Relaxed structures: Fd-3m YNi2(111) on Pnma Cr3C(010)

2 cells of YNi2(111) on 2 of Cr3C(010), with [10-1] along [100]; the film is strained by +3.3% and +2.8% in the plane and −2.1% along its normal. The learned potential PET-MAD placed the film on the substrate, for up to three pairs of terminations. DFT then relaxed up to 6 Å on each side of the interface, with the rest of the substrate held and the rest of the film rigid, and the same atoms of each slab alone.

The interface (16 C, 48 Cr, 24 Ni and 12 Y atoms), relaxed in r2SCAN+rVV10:
100
Lattice="0 5.187 0 -8.9398 0 0 0 0 38.4" pbc="T T F"
C -6.895 0.693 7.443
C -2.425 0.693 7.443
Cr -6.059 2.507 7.418
Cr -1.589 2.507 7.418
C -8.753 3.287 7.442
C -4.283 3.287 7.442
Cr -5.119 5.1 7.414
Cr -0.649 5.1 7.414
Cr -8.255 1.655 8.432
Cr -3.785 1.655 8.432
Cr -7.392 4.248 8.431
Cr -2.922 4.248 8.431
Cr -5.992 0.909 9.31
Cr -1.522 0.909 9.31
Cr -5.18 3.505 9.313
Cr -0.711 3.505 9.313
Cr -8.232 0.158 10.51
Cr -3.762 0.158 10.51
C -4.761 1.926 10.546
C -0.291 1.926 10.546
Cr -7.412 2.753 10.509
Cr -2.942 2.753 10.509
C -6.411 4.521 10.549
C -1.941 4.521 10.549
Cr -5.991 0.904 11.816
Cr -1.521 0.904 11.816
Cr -5.184 3.497 11.816
Cr -0.714 3.497 11.816
Cr -8.226 1.69 12.542
Cr -3.756 1.69 12.542
Cr -7.419 4.283 12.542
Cr -2.949 4.283 12.542
C -7.023 0.654 13.819
C -2.553 0.654 13.819
Cr -6.016 2.464 13.819
Cr -1.546 2.464 13.819
C -8.622 3.247 13.819
C -4.152 3.247 13.819
Cr -5.159 5.058 13.819
Cr -0.689 5.058 13.819
Cr -8.232 1.688 15.076
Cr -3.773 1.69 15.075
Cr -7.413 4.289 15.079
Cr -2.928 4.276 15.071
Cr -1.528 0.935 15.824
Cr -5.181 3.526 15.839
Cr -5.994 0.9 15.867
Cr -0.708 3.494 15.851
Cr -8.362 0.085 17.112
Cr -3.72 0.164 17.085
C -4.774 1.899 17.113
C -0.243 1.955 17.066
Cr -7.343 2.689 17.095
Cr -2.958 2.785 17.074
C -1.864 4.516 17.134
C -6.499 4.55 17.071
Cr -5.222 3.524 18.214
Cr -1.489 0.967 18.268
Cr -5.877 0.797 18.511
Cr -0.841 3.383 18.532
Cr -3.482 1.799 19.039
Cr -7.684 4.474 19.023
Cr -3.234 4.5 19.035
Cr -7.873 1.918 19.056
Y -0.899 0.531 20.844
Y -5.522 3.221 20.826
Ni -3.936 0.585 21.151
Ni -8.412 3.22 21.178
Y -2.432 3.13 21.568
Y -6.876 0.643 21.718
Ni -2.514 0.592 23.192
Ni -4.709 1.907 23.214
Ni -0.239 1.908 23.216
Ni -6.976 3.203 23.22
Ni -4.711 4.499 23.221
Ni -0.248 4.487 23.234
Y -2.505 3.196 24.692
Y -6.972 0.606 24.762
Ni -1.024 0.611 25.206
Ni -5.481 3.199 25.212
Y -3.98 0.605 25.66
Y -8.475 3.2 25.662
Ni -8.48 0.606 27.187
Ni -6.213 1.919 27.189
Ni -1.741 1.883 27.188
Ni -4.011 3.199 27.187
Ni -6.211 4.477 27.188
Ni -1.743 4.513 27.189
Y -3.983 0.605 28.699
Y -8.453 3.199 28.699
Ni -6.965 0.605 29.118
Ni -2.495 3.199 29.118
Y -1 0.604 30.027
Y -5.47 3.198 30.027
Ni -5.46 0.602 30.997
Ni -7.713 1.912 30.999
Ni -3.244 1.887 30.997
Ni -0.99 3.195 30.997
Ni -7.714 4.481 30.997
Ni -3.243 4.506 30.999

The strained slab of Fd-3m YNi2(111) alone (24 Ni and 12 Y atoms), relaxed in r2SCAN+rVV10:
36
Lattice="0 5.187 0 -8.9398 0 0 0 0 24" pbc="T T F"
Y -1.071 0.597 6.758
Y -5.541 3.19 6.758
Ni -4.033 0.596 7.459
Ni -8.502 3.19 7.459
Y -7.02 0.597 7.967
Y -2.55 3.19 7.967
Ni -2.484 0.597 9.351
Ni -4.789 1.931 9.351
Ni -0.32 1.856 9.351
Ni -6.954 3.19 9.351
Ni -4.789 4.449 9.351
Ni -0.319 4.525 9.351
Y -6.998 0.597 10.987
Y -2.528 3.191 10.987
Ni -1.035 0.597 11.39
Ni -5.505 3.19 11.39
Y -4.015 0.597 11.808
Y -8.485 3.191 11.808
Ni -8.501 0.598 13.374
Ni -6.233 1.911 13.376
Ni -1.761 1.875 13.375
Ni -4.031 3.191 13.374
Ni -6.231 4.469 13.375
Ni -1.763 4.505 13.376
Y -4.004 0.597 14.886
Y -8.473 3.191 14.886
Ni -6.985 0.597 15.304
Ni -2.515 3.191 15.304
Y -1.02 0.596 16.214
Y -5.49 3.19 16.214
Ni -5.48 0.594 17.184
Ni -7.733 1.904 17.186
Ni -3.264 1.879 17.184
Ni -1.01 3.187 17.184
Ni -7.734 4.473 17.184
Ni -3.263 4.498 17.186

The interface (16 C, 48 Cr, 24 Ni and 12 Y atoms), relaxed in r2SCAN+rVV10:
100
Lattice="0 5.187 0 -8.9398 0 0 0 0 38.4" pbc="T T F"
C -6.895 0.693 7.012
C -2.425 0.693 7.012
Cr -6.059 2.507 6.987
Cr -1.589 2.507 6.987
C -8.753 3.287 7.011
C -4.283 3.287 7.011
Cr -5.119 5.1 6.983
Cr -0.649 5.1 6.983
Cr -8.255 1.655 8.001
Cr -3.785 1.655 8.001
Cr -7.392 4.248 8
Cr -2.922 4.248 8
Cr -5.992 0.909 8.879
Cr -1.522 0.909 8.879
Cr -5.18 3.505 8.882
Cr -0.711 3.505 8.882
Cr -8.232 0.158 10.079
Cr -3.762 0.158 10.079
C -4.761 1.926 10.115
C -0.291 1.926 10.115
Cr -7.412 2.753 10.078
Cr -2.942 2.753 10.078
C -6.411 4.521 10.117
C -1.941 4.521 10.117
Cr -5.991 0.904 11.385
Cr -1.521 0.904 11.385
Cr -5.184 3.497 11.385
Cr -0.714 3.497 11.385
Cr -8.226 1.69 12.111
Cr -3.756 1.69 12.111
Cr -7.419 4.283 12.111
Cr -2.949 4.283 12.111
C -7.023 0.654 13.387
C -2.553 0.654 13.387
Cr -6.016 2.464 13.387
Cr -1.546 2.464 13.387
C -8.622 3.247 13.387
C -4.152 3.247 13.387
Cr -5.159 5.058 13.387
Cr -0.689 5.058 13.387
Cr -8.244 1.675 14.642
Cr -7.408 4.261 14.637
Cr -3.75 1.684 14.664
Cr -2.956 4.3 14.675
Cr -5.99 0.906 15.374
Cr -1.553 0.934 15.413
Cr -5.147 3.535 15.387
Cr -0.735 3.533 15.429
C -4.79 1.949 16.547
C -0.286 1.941 16.644
Cr -8.185 0.17 16.654
Cr -7.382 2.756 16.67
C -6.292 4.541 16.68
C -2.011 4.573 16.658
Cr -3.86 0.161 16.844
Cr -2.959 2.741 16.756
Cr -0.59 3.605 17.833
Cr -6.023 0.985 17.922
Cr -1.663 1.074 17.902
Cr -5.069 3.367 17.944
Cr -8.275 1.251 18.576
Cr -7.207 3.947 18.574
Cr -2.678 4.076 18.721
Cr -3.549 2.256 19.455
Ni -6.295 2.407 19.998
Ni -1.68 0.383 20.123
Y -4.977 5.047 20.374
Y -0.463 2.925 20.536
Ni -2.757 3.928 21.773
Ni -7.16 1.305 21.942
Ni -2.728 1.409 21.907
Ni -4.874 2.583 21.889
Ni -0.368 0.136 22.046
Ni -7.138 3.954 21.952
Y -4.896 0.056 23.441
Y -0.445 2.637 23.523
Ni -3.408 2.665 23.897
Ni -7.839 0.03 23.958
Y -1.932 0.039 24.356
Y -6.38 2.638 24.352
Ni -6.38 0.055 25.913
Ni -8.611 1.347 25.914
Ni -4.141 1.347 25.914
Ni -1.911 2.649 25.913
Ni -8.611 3.941 25.914
Ni -4.141 3.94 25.914
Y -1.908 0.053 27.445
Y -6.378 2.646 27.445
Ni -4.884 0.053 27.913
Ni -0.414 2.647 27.913
Y -7.861 0.053 28.338
Y -3.391 2.646 28.338
Ni -3.393 0.048 29.881
Ni -5.619 1.346 29.882
Ni -1.154 1.347 29.881
Ni -7.863 2.641 29.881
Ni -5.624 3.94 29.881
Ni -1.149 3.94 29.882
Y -7.847 0.05 31.354
Y -3.377 2.644 31.354

The strained slab of Fd-3m YNi2(111) alone (24 Ni and 12 Y atoms), relaxed in r2SCAN+rVV10:
36
Lattice="0 5.187 0 -8.9398 0 0 0 0 25.6" pbc="T T F"
Ni -1.99 0.066 7.236
Ni -6.46 2.659 7.236
Y -4.969 0.066 7.31
Y -0.499 2.66 7.31
Ni -0.463 0.065 9.001
Ni -7.217 1.332 9.001
Ni -2.747 1.393 9.001
Ni -4.933 2.659 9.001
Ni -2.747 3.925 9.001
Ni -7.216 3.986 9.001
Y -4.967 0.065 10.463
Y -0.497 2.659 10.463
Ni -7.945 0.065 10.979
Ni -3.475 2.658 10.979
Y -1.983 0.065 11.414
Y -6.453 2.659 11.414
Ni -6.453 0.068 12.953
Ni -8.683 1.359 12.954
Ni -4.214 1.36 12.955
Ni -1.983 2.661 12.953
Ni -8.684 3.954 12.955
Ni -4.213 3.953 12.954
Y -1.98 0.065 14.486
Y -6.45 2.659 14.486
Ni -4.956 0.066 14.953
Ni -0.486 2.659 14.953
Y -7.934 0.065 15.379
Y -3.464 2.659 15.379
Ni -3.466 0.06 16.922
Ni -5.692 1.359 16.923
Ni -1.226 1.359 16.922
Ni -7.935 2.654 16.922
Ni -5.696 3.953 16.922
Ni -1.222 3.952 16.923
Y -7.92 0.063 18.394
Y -3.45 2.656 18.394

The interface (16 C, 48 Cr, 24 Ni and 12 Y atoms), relaxed in r2SCAN+rVV10:
100
Lattice="0 5.187 0 -8.9398 0 0 0 0 38.4" pbc="T T F"
Cr -8.333 1.56 7.003
Cr -3.863 1.56 7.003
Cr -7.313 4.159 7.001
Cr -2.843 4.159 7.001
Cr -6.011 2.429 7.906
Cr -1.541 2.429 7.906
Cr -5.166 5.018 7.906
Cr -0.696 5.018 7.906
C -6.934 0.665 8.017
C -2.464 0.665 8.017
C -8.708 3.258 8.014
C -4.238 3.258 8.014
Cr -8.265 1.634 9.219
Cr -3.795 1.634 9.219
Cr -7.385 4.229 9.223
Cr -2.915 4.229 9.223
Cr -6.033 0.919 9.988
Cr -1.563 0.919 9.988
Cr -5.141 3.512 9.988
Cr -0.671 3.512 9.988
C -4.789 1.942 11.247
C -0.319 1.942 11.247
C -6.383 4.535 11.249
C -1.913 4.535 11.249
Cr -8.252 0.158 11.272
Cr -3.782 0.158 11.272
Cr -7.394 2.751 11.273
Cr -2.924 2.751 11.273
Cr -5.991 0.904 12.537
Cr -1.521 0.904 12.537
Cr -5.184 3.497 12.537
Cr -0.714 3.497 12.537
Cr -8.226 1.69 13.263
Cr -3.756 1.69 13.263
Cr -7.419 4.283 13.263
Cr -2.949 4.283 13.263
C -2.538 0.654 14.529
Cr -1.525 2.455 14.525
C -8.589 3.249 14.547
C -4.181 3.248 14.535
Cr -0.672 5.046 14.522
C -7.029 0.652 14.55
Cr -6.044 2.456 14.553
Cr -5.171 5.051 14.554
Cr -8.228 1.683 15.837
Cr -3.775 1.667 15.786
Cr -2.953 4.271 15.794
Cr -7.393 4.297 15.852
Cr -1.53 0.916 16.495
Cr -0.668 3.547 16.499
Cr -5.996 0.923 16.642
Cr -5.189 3.511 16.573
C -4.566 1.874 17.701
C -1.912 4.526 17.666
C -0.466 2.006 17.785
Cr -2.744 2.715 17.803
Cr -8.329 0.235 17.876
Cr -7.536 2.791 17.919
C -6.514 4.561 17.873
Cr -3.658 0.155 17.957
Cr -5.158 3.429 18.817
Cr -5.984 1.298 19.021
Cr -1.338 0.642 19.087
Cr -0.873 3.524 19.101
Ni -8.416 1.747 20.048
Ni -4.185 4.737 20.279
Y -7.345 4.33 20.446
Y -3.178 2.063 20.582
Ni -0.668 0.493 21.787
Ni -0.669 3.127 21.799
Ni -5.2 3.171 22
Ni -5.192 0.624 22.061
Ni -7.292 1.82 22.068
Ni -2.766 4.477 22.053
Y -7.33 4.44 23.537
Y -2.809 1.823 23.56
Ni -1.268 4.422 23.948
Ni -5.808 1.865 24.019
Y -8.786 1.845 24.403
Y -4.315 4.427 24.42
Ni -6.527 0.547 25.974
Ni -2.056 0.546 25.973
Ni -4.296 1.848 25.972
Ni -6.526 3.14 25.973
Ni -2.057 3.14 25.974
Ni -8.766 4.441 25.972
Y -8.763 1.845 27.504
Y -4.293 4.439 27.504
Ni -2.799 1.846 27.972
Ni -7.269 4.439 27.972
Y -5.776 1.846 28.397
Y -1.306 4.439 28.397
Ni -8.005 0.546 29.942
Ni -3.539 0.546 29.94
Ni -1.308 1.841 29.94
Ni -8.009 3.14 29.94
Ni -3.535 3.139 29.942
Ni -5.778 4.434 29.94
Y -5.763 1.843 31.413
Y -1.293 4.437 31.413
